Relaxed structures: Aem2 Ta3S2(010) on P6/mmm YSi2(10-11)

2 cells of Ta3S2(010) on 4 of YSi2(10-11), with [001] along [11-2-3]; the film is strained by +1.9% and +0.9% in the plane and −0.6% along its normal. The learned potential PET-MAD placed the film on the substrate, for up to three pairs of terminations. DFT then relaxed up to 6 Å on each side of the interface, with the rest of the substrate held and the rest of the film rigid, and the same atoms of each slab alone.

The interface (32 S, 40 Si, 48 Ta and 20 Y atoms), relaxed in r2SCAN+rVV10:
140
Lattice="-2.0333 5.311 0 -14.2334 -5.311 0 0 0 43.2" pbc="T T F"
Si -12.2 -1.769 6.988
Si -8.133 -1.769 6.988
Si -6.1 3.542 6.988
Si -2.033 3.542 6.988
Y -14.24 -3.919 7.699
Y -12.206 1.392 7.699
Y -8.14 1.392 7.699
Y -4.073 1.392 7.699
Si -14.232 -0.86 7.807
Si -10.165 -0.86 7.807
Si -6.098 -0.86 7.807
Si -4.065 4.451 7.807
Si -14.233 0.495 9.763
Si -10.166 0.495 9.763
Si -6.099 0.495 9.763
Si -2.033 0.495 9.763
Y -12.197 -1.721 10.175
Y -8.131 -1.721 10.175
Y -6.097 3.59 10.175
Y -2.031 3.59 10.175
Si -14.23 -3.994 10.611
Si -12.197 1.317 10.611
Si -8.13 1.317 10.611
Si -4.064 1.317 10.611
Si -14.233 -2.405 12.348
Si -10.167 -2.405 12.348
Si -8.133 2.906 12.348
Si -4.067 2.906 12.348
Y -14.233 0.64 12.787
Y -10.167 0.64 12.787
Y -6.1 0.64 12.787
Y -2.033 0.64 12.787
Si -12.2 -1.626 13.226
Si -8.133 -1.626 13.226
Si -6.1 3.685 13.226
Si -2.033 3.685 13.226
Si -12.232 -0.074 15.012
Si -8.172 -0.093 15.012
Si -4.053 -0.086 14.973
Si -2.017 5.269 14.985
Y -4.067 2.938 15.304
Y -10.184 -2.352 15.408
Y -14.252 -2.315 15.386
Y -8.135 2.917 15.381
Si -6.11 0.63 15.834
Si -2.032 0.715 15.836
Si -12.205 -4.536 15.902
Si -10.188 0.679 15.894
Si -10.193 2.213 17.643
Si -6.1 2.118 17.677
Si -2.062 2.21 17.671
Si -12.242 -3.121 17.848
Y -4.107 -0.131 17.894
Y -12.203 -0.063 18.004
Y -8.112 -0.133 18.02
Y -0.048 -0.001 17.962
Si -14.302 -2.114 18.474
Si -4.126 3.125 18.476
Si -8.118 2.832 18.726
Si -10.174 -2.368 18.769
S -10.932 0.213 20.535
S -7.652 -1.486 20.572
S -0.433 0.815 20.58
S -3.7 2.647 20.646
Ta -9.794 -1.643 21.738
Ta -9.296 1.615 21.749
S -11.699 -3.198 21.826
S -4.539 -0.549 21.763
Ta -2.547 0.859 21.839
S -6.834 1.697 21.834
S -13.917 -1.027 21.854
Ta -2.124 4.094 21.861
Ta -14.106 -3.355 22.743
Ta -12.029 0.524 22.737
Ta -4.909 3.148 22.743
Ta -7.013 -0.611 22.756
Ta -4.267 0.196 24.142
Ta -8.477 -2.716 24.159
Ta -11.413 -2.423 24.151
Ta -14.664 -0.617 24.17
Ta -9.555 -0.09 24.16
Ta -1.33 -0.109 24.209
Ta -7.567 2.078 24.161
Ta -2.418 2.519 24.209
Ta -14.124 -3.294 25.596
Ta -7.007 -0.638 25.596
Ta -12.028 0.511 25.591
Ta -4.912 3.166 25.591
S -11.7 -3.192 26.452
S -13.968 -0.965 26.465
S -4.583 -0.536 26.452
S -6.852 1.69 26.465
Ta -9.743 -1.713 26.599
Ta -2.627 0.943 26.599
Ta -9.308 1.521 26.607
Ta -2.192 4.177 26.607
S -10.981 0.092 27.749
S -3.864 2.748 27.749
S -7.532 -1.637 27.755
S -0.415 1.018 27.755
S -8.557 1.025 29.145
S -1.44 3.681 29.145
S -9.968 -2.559 29.15
S -2.852 0.096 29.15
Ta -8.299 -1.124 30.297
Ta -10.768 0.948 30.301
Ta -1.182 1.531 30.297
Ta -3.652 3.603 30.301
S -12.956 -3.622 30.434
S -5.839 -0.966 30.434
S -12.715 -0.539 30.445
S -5.599 2.116 30.445
Ta -11.017 -2.146 31.311
Ta -15.14 -0.638 31.304
Ta -3.9 0.51 31.311
Ta -8.024 2.017 31.304
Ta -13.659 -3.246 32.734
Ta -8.509 -2.806 32.682
Ta -6.542 -0.59 32.734
Ta -1.392 -0.151 32.682
Ta -9.474 -0.128 32.687
Ta -12.436 0.238 32.738
Ta -2.357 2.527 32.687
Ta -5.319 2.893 32.738
Ta -15.133 -0.686 34.144
Ta -8.017 1.97 34.144
Ta -10.996 -2.185 34.153
Ta -3.879 0.471 34.153
Ta -8.288 -1.18 35.04
Ta -10.709 0.944 35.043
Ta -1.171 1.476 35.04
Ta -3.592 3.6 35.043
S -12.964 -3.674 35.061
S -5.847 -1.018 35.061
S -12.656 -0.531 35.064
S -5.539 2.125 35.064
S -9.795 -2.608 36.323
S -2.678 0.047 36.323
S -8.628 0.872 36.323
S -1.512 3.527 36.323

The strained slab of Aem2 Ta3S2(010) alone (32 S and 48 Ta atoms), relaxed in r2SCAN+rVV10:
80
Lattice="-2.0333 5.311 0 -14.2334 -5.311 0 0 0 28.8" pbc="T T F"
S -7.593 -1.769 6.469
S -10.796 0.065 6.469
S -0.477 0.887 6.469
S -3.679 2.72 6.469
S -11.633 -3.199 7.775
Ta -9.671 -1.723 7.752
S -13.93 -1.015 7.777
S -4.517 -0.544 7.775
Ta -2.555 0.933 7.752
Ta -9.264 1.464 7.756
S -6.813 1.641 7.777
Ta -2.147 4.119 7.756
Ta -14.122 -3.347 8.666
Ta -7.005 -0.691 8.666
Ta -11.961 0.49 8.66
Ta -4.844 3.145 8.66
Ta -8.434 -2.75 10.14
Ta -11.352 -2.442 10.106
Ta -14.652 -0.622 10.109
Ta -9.515 -0.12 10.146
Ta -1.317 -0.095 10.14
Ta -4.236 0.214 10.106
Ta -7.536 2.033 10.109
Ta -2.398 2.536 10.146
Ta -14.094 -3.308 11.546
Ta -6.977 -0.652 11.546
Ta -11.998 0.497 11.542
Ta -4.881 3.153 11.542
S -11.669 -3.206 12.402
S -13.938 -0.979 12.415
S -4.553 -0.55 12.402
S -6.821 1.676 12.415
Ta -9.713 -1.727 12.549
Ta -2.596 0.929 12.549
Ta -9.278 1.508 12.557
Ta -2.161 4.163 12.557
S -7.502 -1.651 13.705
S -10.951 0.078 13.699
S -0.385 1.005 13.705
S -3.834 2.734 13.699
S -9.938 -2.573 15.1
S -2.821 0.083 15.1
S -8.526 1.011 15.095
S -1.41 3.667 15.095
Ta -8.269 -1.138 16.247
Ta -1.152 1.518 16.247
Ta -10.738 0.934 16.251
Ta -3.621 3.589 16.251
S -12.925 -3.636 16.385
S -5.809 -0.98 16.385
S -12.685 -0.553 16.396
S -5.568 2.102 16.396
Ta -10.986 -2.159 17.261
Ta -15.11 -0.652 17.254
Ta -3.87 0.496 17.261
Ta -7.993 2.003 17.254
Ta -8.478 -2.82 18.632
Ta -1.361 -0.165 18.632
Ta -9.443 -0.142 18.637
Ta -2.327 2.514 18.637
Ta -13.629 -3.26 18.685
Ta -6.512 -0.604 18.685
Ta -12.405 0.224 18.688
Ta -5.288 2.88 18.688
Ta -10.966 -2.199 20.103
Ta -15.103 -0.699 20.094
Ta -3.849 0.457 20.103
Ta -7.986 1.956 20.094
S -12.933 -3.687 21.012
Ta -8.257 -1.193 20.99
S -5.817 -1.032 21.012
S -12.626 -0.544 21.014
Ta -10.678 0.931 20.993
Ta -1.14 1.462 20.99
S -5.509 2.111 21.014
Ta -3.562 3.586 20.993
S -9.764 -2.622 22.274
S -2.648 0.034 22.274
S -8.598 0.858 22.273
S -1.481 3.514 22.273
